Relaxed surfaces of ScZr4N (C2/c)

Miller indices refer to the conventional cell with roughly a = 14.4 Å, b = 5.6 Å, c = 6.2 Å, beta = 104.2°. A slab's termination, or an adsorbate's site, needn't be the most stable one. Unless it was free, the lattice is the bulk crystal's, which may come from another functional.

A (100) slab (8 N, 8 Sc and 32 Zr atoms), relaxed in r2SCAN:
48
Lattice="6.2044 0 0 0 11.2111 0 0 0 29.0332" pbc="T T F"
Sc 1.537 5.23 7.653
Sc 4.639 5.981 7.653
Zr 5.555 3.267 9.036
Zr 2.452 7.944 9.036
Zr 2.394 2.433 9.074
Zr 5.497 8.778 9.074
Zr 0.298 0.41 10.392
Zr 3.413 5.19 10.378
Zr 0.311 6.021 10.378
Zr 3.4 10.801 10.392
N 2.214 1.386 10.98
N 5.336 4.198 11.042
N 2.234 7.013 11.042
N 5.316 9.825 10.98
Zr 4.129 2.404 11.652
Zr 1.033 3.196 11.675
Zr 4.135 8.015 11.675
Zr 1.027 8.807 11.652
Zr 2.048 0.403 13.038
Zr 5.15 10.808 13.038
Zr 5.147 5.181 13.069
Zr 2.044 6.03 13.069
Sc 6.015 2.317 14.517
Sc 2.912 3.25 14.517
Sc 6.015 7.961 14.517
Sc 2.912 8.894 14.517
Zr 3.777 0.403 15.996
Zr 0.678 5.181 15.964
Zr 3.78 6.03 15.964
Zr 0.675 10.808 15.996
Zr 1.696 2.404 17.381
Zr 4.792 3.196 17.358
Zr 1.689 8.015 17.358
Zr 4.798 8.807 17.381
N 0.489 4.198 17.991
N 3.591 7.013 17.991
N 3.611 1.386 18.053
N 0.509 9.825 18.053
Zr 5.527 0.41 18.641
Zr 2.425 10.801 18.641
Zr 2.411 5.19 18.655
Zr 5.514 6.021 18.655
Zr 3.43 2.433 19.959
Zr 0.27 3.267 19.997
Zr 3.373 7.944 19.997
Zr 0.328 8.778 19.959
Sc 4.288 5.23 21.38
Sc 1.186 5.981 21.38

A (100) slab (4 N, 4 Sc and 16 Zr atoms), relaxed in r2SCAN with the first 10 atoms held:
24
Lattice="5.6055 0 0 0 6.2044 0 0 0 27.5658" pbc="T T F"
Zr 5.197 2.047 11.582
Zr 0.408 5.149 11.582
Sc 2.342 2.912 13.049
Sc 3.264 6.015 13.049
Zr 0.408 0.676 14.517
Zr 5.197 3.778 14.517
Zr 3.187 1.699 15.912
Zr 2.418 4.802 15.912
N 1.401 0.491 16.557
N 4.204 3.593 16.557
Zr 3.143 2.366 7.663
Zr 2.462 5.468 7.663
Zr 5.185 0.319 8.913
Zr 0.42 3.422 8.913
N 4.214 2.209 9.531
N 1.391 5.311 9.531
Zr 2.397 1 10.22
Zr 3.209 4.102 10.22
Zr 0.402 2.418 17.224
Zr 5.204 5.52 17.224
Zr 2.352 0.29 18.557
Zr 3.254 3.392 18.557
Sc 5.174 1.119 19.946
Sc 0.432 4.222 19.946

A (310) slab (12 N, 12 Sc and 48 Zr atoms), relaxed in r2SCAN:
72
Lattice="11.0888 0 0 1.9481 12.255 0 0 0 25.7745" pbc="T T F"
Zr 4.972 1.064 7.773
Zr 5.917 6.83 7.934
Zr 2.036 2.149 8.35
Zr 4.371 4.061 8.345
Zr 5.438 9.883 8.258
Zr 2.989 8.108 8.387
N 6.694 11.512 8.528
Zr 2.709 11.328 8.919
Sc 10.03 3.493 9.036
Zr 1.701 5.211 9.036
Sc 11.111 9.577 9.014
N 4.05 2.052 9.375
N 4.942 8.034 9.41
Sc 8.766 0.514 9.536
Sc 9.693 6.652 9.606
Zr 7.079 4.839 9.801
Zr 8.21 10.871 9.8
Zr 3.289 0.084 10.267
Zr 6.058 2.011 10.41
Zr 6.95 8.003 10.427
Zr 4.205 6.238 10.529
Zr 3.122 3.281 11.033
Zr 4.06 9.423 10.959
N 3.228 11.55 11.034
Zr 0.437 1.411 11.143
N 2.211 5.382 11.169
Zr 1.364 7.496 11.203
Zr 12.314 10.666 11.702
Zr 11.318 4.541 11.776
Zr 8.728 2.831 11.889
Zr 9.674 8.93 11.922
Sc 6.771 10.317 12.538
Zr 9.514 12.127 12.451
Sc 5.778 4.209 12.648
Zr 8.487 5.974 12.576
N 10.72 2.703 12.887
N 11.694 8.83 12.887
Sc 4.573 1.197 13.126
Sc 5.529 7.343 13.236
Zr 3.813 11.687 13.198
Zr 2.786 5.534 13.323
Zr 1.624 2.575 13.886
Zr 2.626 8.73 13.853
Zr 10.122 0.864 13.999
Zr 11.075 6.995 14.073
N 8.141 0.024 14.605
Zr 9.914 3.994 14.632
Zr 10.936 10.165 14.572
Zr 7.23 2.124 14.742
N 9.072 6.111 14.74
Zr 8.239 8.237 14.815
Zr 8.094 11.422 15.246
Zr 5.35 9.657 15.347
Zr 4.294 3.395 15.365
Zr 7.062 5.321 15.508
Zr 3.272 0.567 15.973
Zr 4.089 6.79 15.974
Sc 1.585 4.891 16.238
Sc 2.606 11.008 16.169
N 6.301 3.353 16.399
N 7.358 9.626 16.365
Zr 8.651 0.195 16.739
Sc 0.321 1.912 16.738
Sc 12.277 8.083 16.76
Zr 9.591 6.333 16.856
N 5.606 6.149 17.247
Zr 5.981 1.345 17.429
Zr 8.316 3.256 17.425
Zr 9.311 9.552 17.388
Zr 6.861 7.778 17.516
Zr 6.382 10.83 17.841
Zr 5.379 4.342 18.002

A (20-1) slab (8 N, 8 Sc and 32 Zr atoms), relaxed in r2SCAN:
48
Lattice="5.6055 0 0 0 16.6319 0 0 0 25.4699" pbc="T T F"
N 1.472 14.236 7.923
Zr 2.446 12.593 8.651
Sc 2.36 9.06 8.827
Zr 2.405 15.777 8.837
Sc 5.204 0.86 8.902
Zr 2.32 2.639 8.929
Zr 5.198 4.236 8.906
Zr 2.298 5.727 8.877
Zr 5.263 14.041 8.881
Zr 5.206 7.437 8.968
Zr 5.247 10.898 8.99
N 4.184 12.462 10.127
N 1.404 4.187 10.194
Sc 3.24 7.47 11.342
Zr 3.163 10.867 11.322
Zr 3.241 14.073 11.335
Zr 3.202 0.925 11.447
Zr 0.399 2.605 11.402
Zr 0.473 5.8 11.383
Zr 0.423 9.188 11.391
Sc 0.428 15.81 11.375
Zr 3.229 4.096 11.473
Zr 0.404 12.379 11.476
N 1.393 10.784 12.718
N 4.212 2.518 12.752
Zr 5.202 0.922 13.994
Zr 2.376 9.206 13.997
Zr 2.404 12.377 14.023
Zr 2.443 2.434 14.148
Zr 5.182 4.114 14.079
Sc 2.366 5.832 14.128
Zr 5.132 7.502 14.087
Zr 5.206 10.697 14.068
Sc 5.177 14.124 14.095
Zr 2.365 15.86 14.135
N 1.422 0.839 15.342
N 4.201 9.115 15.276
Zr 0.359 2.404 16.48
Zr 0.399 5.865 16.502
Zr 3.285 10.663 16.541
Sc 3.245 4.242 16.643
Zr 3.308 7.574 16.593
Zr 0.407 9.065 16.564
Sc 0.402 12.441 16.568
Zr 3.2 14.157 16.632
Zr 0.342 15.892 16.589
Zr 3.159 0.709 16.819
N 4.134 15.698 17.547

A (110) slab (8 N, 8 Sc and 32 Zr atoms), relaxed in r2SCAN:
48
Lattice="7.7536 0 0 2.7861 12.092 0 0 0 25.4112" pbc="T T F"
Sc 6.514 5.324 8.098
Sc 7.946 11.546 8.051
Zr 3.688 11.905 8.167
Zr 2.252 5.55 8.308
N 3.876 10.032 8.808
Zr 2.299 8.673 8.998
Zr 0.95 2.865 9.124
Zr 5.71 9.107 9.065
Zr 4.126 3.278 9.231
N 0.915 0.744 10.012
Zr 3.213 0.479 10.08
Zr 4.525 6.36 10.082
N 2.242 6.684 10.094
Zr 6.379 1.069 10.207
Zr 7.744 6.977 10.336
Zr 8.082 10.168 10.96
Zr 6.737 4.087 11.142
Zr 3.398 10.8 11.086
Zr 2.062 4.781 11.35
Zr 2.401 7.936 11.988
Zr 1.025 1.828 12.054
Sc 5.625 8.487 12.216
Sc 4.259 2.415 12.321
N 9.658 10.061 12.599
N 8.284 3.898 12.812
Sc 5.929 11.545 13.091
Sc 4.564 5.472 13.196
Zr 6.377 0.04 13.357
Zr 7.787 6.024 13.423
Zr 8.126 9.178 14.061
Zr 6.79 3.159 14.326
Zr 3.451 9.873 14.269
Zr 2.106 3.792 14.452
Zr 2.445 6.982 15.076
Zr 1.023 0.798 15.204
Zr 4.189 1.389 15.331
N 7.946 7.276 15.317
Zr 5.663 7.6 15.329
N 6.487 1.123 15.399
Zr 6.063 10.682 16.18
Zr 4.478 4.853 16.346
Zr 9.238 11.094 16.288
Zr 7.889 5.287 16.413
N 6.312 3.928 16.604
Zr 7.937 8.41 17.103
Zr 6.5 2.055 17.244
Sc 3.674 8.635 17.313
Sc 2.242 2.413 17.361
